Relaxed structures from a DFT study of gaseous RhS; name: rhodium monosulfide

They can include metastable forms and fragments. An ion may have rearranged or come apart. Learned potentials proposed many of the starting structures.

The neutral form of RhS (1 Rh and 1 S atoms, quartet), relaxed in ωB97X-D3(BJ):
2
pbc="F F F"
Rh -0.131 -0.421 -0.922
S 0.131 0.421 0.922

The cation of RhS (1 Rh and 1 S atoms, charge +1, quintet), relaxed in ωB97X-D3(BJ):
2
pbc="F F F"
Rh -0.126 -0.433 -0.957
S 0.126 0.433 0.957

The anion of RhS (1 Rh and 1 S atoms, charge -1, triplet), relaxed in ωB97X-D3(BJ):
2
pbc="F F F"
Rh -0.119 -0.448 -0.938
S 0.119 0.448 0.938
